Relaxed surfaces of Ni2GaO4 (Fd-3m)

Miller indices refer to the conventional cell with roughly a = 8.2 Å. A slab's termination, or an adsorbate's site, needn't be the most stable one. Unless it was free, the lattice is the bulk crystal's, which may come from another functional.

A (100) slab with CO added as an adsorbate (1 C, 4 Ga, 8 Ni and 17 O atoms, net moment 12 μB), relaxed in r2SCAN with the first 14 atoms held:
30
Lattice="5.7918 0 0 0 5.7918 0 0 0 21.2038" pbc="T T F"
O 0.204 2.896 5.765
O 2.74 2.896 5.77
O 0.304 0 5.872
Ni 1.48 1.453 5.856
Ni 1.48 4.339 5.856
O 2.7 0 5.984
Ga 4.365 2.896 6.732
Ni 0 0 7.845
Ni 2.896 0 7.845
O 1.448 1.368 7.788
O 1.448 4.424 7.788
O 4.344 1.368 7.901
O 4.344 4.424 7.901
Ga 1.448 2.896 8.868
O 3.067 5.782 9.745
Ni 4.353 1.506 9.889
O 5.713 2.9 9.923
Ni 4.33 4.264 9.876
O 5.755 0.012 10.074
O 2.863 2.878 10.072
Ga 1.692 0.072 10.9
Ni 0.002 2.895 11.895
O 4.381 1.496 12.044
O 4.278 4.195 11.979
O 1.33 1.473 12.063
Ni 2.786 2.849 12.13
Ga 5.289 5.708 12.069
O 1.131 4.566 12.166
C 2.71 2.928 14.048
O 2.643 2.954 15.175

A (100) slab with CO added as an adsorbate (1 C, 4 Ga, 8 Ni and 17 O atoms, net moment 12 μB), relaxed in r2SCAN with the first 14 atoms held:
30
Lattice="5.7918 0 0 0 5.7918 0 0 0 21.2038" pbc="T T F"
Ga 5.038 5.555 6.34
O 0.881 4.631 6.437
O 4.396 1.399 6.575
O 4.118 4.061 6.613
O 1.378 1.487 6.678
Ni 2.805 2.668 6.775
Ni 5.774 2.839 6.773
Ga 1.448 0 7.788
Ni 4.344 1.448 8.812
O 2.976 2.896 8.755
O 5.711 2.896 8.755
Ni 4.344 4.344 8.812
O 2.976 0 8.868
O 5.711 0 8.868
Ga 1.446 2.825 9.786
O 1.448 4.405 10.736
O 1.433 1.281 10.825
O 4.345 4.495 10.84
Ni 2.88 5.779 10.823
Ni 5.787 5.783 10.831
O 4.326 1.39 10.856
Ga 4.339 2.933 11.96
O 0.21 5.702 12.648
O 2.677 5.703 12.641
Ni 1.443 4.31 12.708
Ni 1.444 1.415 12.903
O 0.166 2.937 12.873
O 2.72 2.939 12.873
C 1.457 1.434 14.84
O 1.475 1.7 15.936

A (100) slab with CO added as an adsorbate (1 C, 4 Ga, 8 Ni and 17 O atoms, net moment 14 μB), relaxed in r2SCAN with the first 14 atoms held:
30
Lattice="5.7918 0 0 0 5.7918 0 0 0 21.2038" pbc="T T F"
Ga 5.038 5.555 6.34
O 0.881 4.631 6.437
O 4.396 1.399 6.575
O 4.118 4.061 6.613
O 1.378 1.487 6.678
Ni 2.805 2.668 6.775
Ni 5.774 2.839 6.773
Ga 1.448 0 7.788
Ni 4.344 1.448 8.812
O 2.976 2.896 8.755
O 5.711 2.896 8.755
Ni 4.344 4.344 8.812
O 2.976 0 8.868
O 5.711 0 8.868
Ga 1.448 2.862 9.793
O 1.506 4.401 10.837
Ni 2.919 5.79 10.82
O 1.436 1.321 10.857
O 4.323 1.376 10.888
O 4.386 4.474 10.9
Ni 0.023 5.789 10.855
Ga 4.283 2.908 11.983
O 0.267 5.747 12.68
Ni 1.338 1.515 12.828
Ni 1.326 4.205 12.756
O 0.007 2.881 13.041
O 2.712 2.902 12.969
O 1.876 1.144 15.061
C 2.616 1.917 15.538
O 3.332 2.654 16.061

A (100) slab with CH3 added as an adsorbate (1 C, 4 Ga, 3 H, 8 Ni and 16 O atoms, net moment 13 μB), relaxed in r2SCAN with the first 14 atoms held:
32
Lattice="5.7918 0 0 0 5.7918 0 0 0 21.2038" pbc="T T F"
Ga 5.038 5.555 6.34
O 0.881 4.631 6.437
O 4.396 1.399 6.575
O 4.118 4.061 6.613
O 1.378 1.487 6.678
Ni 2.805 2.668 6.775
Ni 5.774 2.839 6.773
Ga 1.448 0 7.788
Ni 4.344 1.448 8.812
O 2.976 2.896 8.755
O 5.711 2.896 8.755
Ni 4.344 4.344 8.812
O 2.976 0 8.868
O 5.711 0 8.868
Ga 1.445 2.908 9.806
Ni 2.872 0.008 10.833
O 1.391 1.36 10.837
O 1.438 4.467 10.841
O 4.316 1.328 10.854
O 4.355 4.413 10.884
Ni 5.757 5.785 10.883
Ga 4.414 2.861 11.961
O 2.718 0.061 12.66
Ni 1.534 1.496 12.809
Ni 1.544 4.292 12.82
O 2.823 2.853 12.939
O 0.286 0.047 13.006
O 0.221 2.857 12.959
C 5.258 0.054 14.176
H 4.649 0.956 14.208
H 4.597 4.979 14.152
H 0.1 0.007 15.068

A (100) slab (12 Ga, 24 Ni and 48 O atoms, net moment 36 μB), relaxed in r2SCAN with the first 30 atoms held:
84
Lattice="5.7918 0 0 0 11.5836 0 0 0 26.2663" pbc="T T F"
Ga 2.896 4.344 11.085
Ga 2.896 10.136 11.085
Ni 0 0 12.109
O 1.368 1.448 12.052
O 4.424 1.448 12.052
Ni 0 2.896 12.109
Ni 0 5.792 12.109
O 1.368 7.24 12.052
O 4.424 7.24 12.052
Ni 0 8.688 12.109
O 1.368 4.344 12.166
O 4.424 4.344 12.166
O 1.368 10.136 12.166
O 4.424 10.136 12.166
Ga 2.896 1.448 13.133
Ga 2.896 7.24 13.133
O 0 2.976 14.1
O 0 5.711 14.1
O 0 8.768 14.1
O 0 11.503 14.1
O 2.896 2.976 14.214
Ni 1.448 4.344 14.157
Ni 4.344 4.344 14.157
O 2.896 5.711 14.214
O 2.896 8.768 14.214
Ni 1.448 10.136 14.157
Ni 4.344 10.136 14.157
O 2.896 11.503 14.214
Ga 0 1.448 15.181
Ga 0 7.24 15.181
O 1.713 7.236 7.729
O 4.079 7.236 7.729
O 1.618 4.19 7.891
O 4.174 4.19 7.891
O 1.617 10.285 7.895
O 4.174 10.285 7.895
Ni 2.896 5.663 7.971
Ni 2.896 8.812 7.972
Ni 2.896 0.048 8.122
Ni 2.896 2.843 8.122
Ga 0 7.234 8.159
O 1.66 1.445 8.257
O 4.131 1.445 8.257
Ga 0 4.158 8.818
Ga 0 10.312 8.823
O 0 5.892 9.63
O 0 8.577 9.63
O 2.896 5.807 9.979
O 2.896 8.672 9.979
O 0 0.104 10.088
O 2.896 0.13 10.13
Ni 1.461 1.446 10.104
Ni 4.331 1.446 10.104
O 0 2.771 10.074
O 2.896 2.773 10.125
Ni 1.556 7.238 10.1
Ni 4.236 7.238 10.1
Ni 2.896 2.779 16.14
Ni 2.896 5.911 16.139
O 1.518 1.422 16.221
O 4.274 1.422 16.221
O 1.517 7.267 16.222
O 4.275 7.267 16.222
Ni 2.896 8.694 16.203
O 1.536 10.139 16.177
O 4.256 10.139 16.177
Ni 2.896 11.58 16.203
O 1.603 4.346 16.641
O 4.189 4.346 16.641
Ga 0 10.137 17.297
Ga 0 4.346 17.583
O 2.896 0.196 18.035
O 2.896 8.494 18.037
Ga 2.896 4.346 18.139
Ni 1.411 1.389 18.224
Ni 4.38 1.389 18.224
Ni 1.412 7.301 18.224
Ni 4.38 7.301 18.224
O 0 0.124 18.286
O 0 8.565 18.284
O 0 2.69 18.461
O 0 6.001 18.462
O 2.896 2.603 18.568
O 2.896 6.088 18.57

A (310) slab (16 Ga, 32 Ni and 64 O atoms, net moment 48 μB), relaxed in r2SCAN:
112
Lattice="8.1908 0 0 0 12.9509 0 0 0 24.4126" pbc="T T F"
O 2.143 1.399 6.904
O 2.009 8.119 6.952
Ni 3.986 1.537 7.31
O 0.221 10.102 7.547
O 4.068 3.349 7.6
Ni 2.061 3.299 7.695
Ni 2.001 9.77 7.729
Ga 1.296 0.159 7.887
O 0.102 3.46 7.929
O 3.928 9.805 7.926
Ga 2.722 6.87 7.955
O 1.894 5.259 8.253
O 6.293 5.328 8.345
O 2.237 11.592 8.293
O 5.969 11.656 8.335
Ni 8.165 5.225 8.44
Ni 4.134 11.573 8.426
O 4.131 0.505 8.881
O 8.118 0.649 8.913
Ga 5.199 3.935 8.947
O 8.052 7.039 8.905
Ga 7.194 10.338 8.865
Ni 6.154 0.533 8.992
Ni 6.187 7.082 8.983
O 4.248 7.157 8.952
O 6.258 2.501 9.523
O 6.102 8.912 9.511
Ni 0.005 2.64 9.587
O 1.971 2.626 9.585
O 2.094 9.069 9.621
Ni 4.086 9.086 9.624
Ga 3.06 1.281 10.307
O 0.071 4.529 10.305
Ni 2.056 4.544 10.252
Ga 0.938 7.743 10.283
O 4.022 10.942 10.321
Ni 2.029 10.976 10.301
O 4.081 4.533 10.365
O 0.003 10.984 10.405
O 6.176 0.069 10.918
O 2.098 6.435 10.886
Ni 4.102 6.47 10.889
O 6.094 6.555 10.914
O 1.983 12.878 10.909
Ni 8.177 12.93 10.895
O 8.139 1.937 11.381
O 4.162 8.417 11.401
Ni 6.135 1.943 11.529
O 4.165 1.969 11.591
Ga 7.14 5.197 11.623
Ni 6.148 8.416 11.559
O 8.103 8.447 11.63
Ga 5.144 11.66 11.637
O 6.006 3.829 12.184
Ni 4.088 3.888 12.191
O 2.174 3.951 12.186
O 6.27 10.294 12.227
O 1.911 10.417 12.228
Ni 8.184 10.358 12.221
Ga 1.049 2.586 12.776
O 4.007 5.799 12.782
Ga 3.044 9.049 12.79
O 0.069 12.276 12.821
Ni 2.052 5.83 12.853
Ni 2.039 12.303 12.884
O 0.066 5.829 13.012
O 4.043 12.309 13.032
O 2.08 1.226 13.495
Ni 4.082 1.316 13.517
O 6.078 1.368 13.503
O 1.998 7.691 13.498
Ni 0.007 7.776 13.524
O 6.194 7.811 13.527
O 4.098 3.262 14.007
O 8.177 9.712 14.048
Ga 7.156 0.014 14.105
Ni 6.125 3.269 14.112
O 8.117 3.304 14.091
Ga 5.033 6.503 14.129
O 4.167 9.717 14.107
Ni 6.151 9.702 14.161
O 6.19 5.177 14.792
Ni 8.181 5.16 14.789
Ni 4.101 11.606 14.825
O 6.066 11.62 14.828
O 2.006 5.334 14.901
O 2.163 11.745 14.889
Ni 2.058 0.762 15.421
Ni 2.091 7.164 15.429
O 4.022 0.646 15.499
O 0.035 0.79 15.531
Ga 3.098 3.908 15.547
O 0.152 7.089 15.46
O 3.956 7.207 15.508
Ga 1.103 10.311 15.465
Ni 0.038 2.673 15.987
Ni 4.07 9.021 15.973
O 1.874 2.59 16.078
O 6.332 2.654 16.119
O 2.198 8.918 16.068
O 5.989 8.987 16.159
Ga 5.392 1.136 16.525
O 8.023 4.441 16.486
Ga 6.817 7.376 16.458
O 4.198 10.786 16.484
Ni 6.096 4.476 16.684
Ni 6.156 10.947 16.717
O 8.164 10.897 16.812
O 4.316 4.144 16.865
Ni 8.082 12.709 17.103
O 6.104 6.127 17.461
O 6.238 12.847 17.508

A (210) slab (12 Ga, 24 Ni and 48 O atoms, net moment 36.1 μB), relaxed in r2SCAN with the first 34 atoms held:
84
Lattice="8.1908 0 0 -4.0954 9.1576 0 0 0 25.0709" pbc="T T F"
O 0.057 6.385 10.602
Ni 0 1.832 10.678
O 1.991 1.755 10.704
O 6.2 1.908 10.653
Ni 2.048 6.41 10.678
O 4.039 6.436 10.755
Ga 5.119 0.458 11.136
O -0.057 3.638 11.518
Ni 6.143 3.663 11.594
O 2.105 8.166 11.62
Ni 4.095 8.242 11.594
O -2.105 8.318 11.569
O 4.152 3.688 11.671
Ga -1.024 6.868 12.052
O 0.057 0.89 12.434
Ni 2.048 0.916 12.51
O -2.105 5.418 12.535
Ni 4.095 5.495 12.51
O 2.105 5.571 12.485
O 4.039 0.941 12.586
Ga 1.024 4.121 12.968
O 4.039 7.301 13.349
Ni 4.095 2.747 13.426
O 6.086 2.824 13.4
Ni 2.048 7.326 13.426
O 2.105 2.671 13.451
O 0.057 7.352 13.502
Ga 7.167 1.374 13.884
Ni 4.095 0 14.342
O 2.105 0.076 14.316
Ni -2.048 4.579 14.342
O 4.152 4.553 14.265
O -0.057 4.604 14.418
O 1.991 9.081 14.367
O 2.126 3.831 6.87
Ni 3.966 3.903 7.299
O 5.987 1.05 7.742
O 2.16 0.907 7.842
Ga 1.335 2.485 7.774
O 4.05 5.653 7.841
Ni 2.039 5.517 7.939
Ni 4.062 0.98 7.971
O 0.072 5.585 8.185
O 1.861 7.315 8.742
Ga 2.715 8.915 8.665
Ni 6.133 2.73 8.834
O -0.075 2.812 8.838
O 4.123 2.768 8.794
O -1.885 7.393 8.833
Ni -0.055 7.285 8.884
Ga 5.168 6.014 9.28
O 0.009 9.077 9.623
O -1.972 4.519 9.732
O 1.97 4.624 9.742
Ni -2.062 9.14 9.667
O 0.01 0.012 9.764
Ni -0.015 4.61 9.767
Ga 3.046 3.214 10.297
Ga -3.117 7.812 14.788
O 4.095 1.816 15.153
Ni 2.08 1.846 15.251
O 0.087 1.947 15.275
O -1.997 6.398 15.271
Ni 0.011 6.391 15.288
O 2.036 6.562 15.373
Ga 3.163 5.1 15.81
Ni 0.009 3.658 16.148
O 1.927 3.672 16.172
O 6.283 3.699 16.2
O 0.173 8.234 16.17
Ni 2.118 8.306 16.178
O 3.982 8.366 16.227
Ga 5.132 2.229 16.72
O -0.181 5.345 16.901
O 6.331 0.806 17.047
Ni -0.004 0.923 16.978
O 1.886 0.809 17.082
Ni -2.062 5.441 17.055
O 4.321 5.289 17.169
Ga -1.296 8.374 17.27
O 0.198 2.639 17.707
Ni 2.194 2.616 17.823
O 3.963 2.361 18.068
O -1.982 6.977 18.066
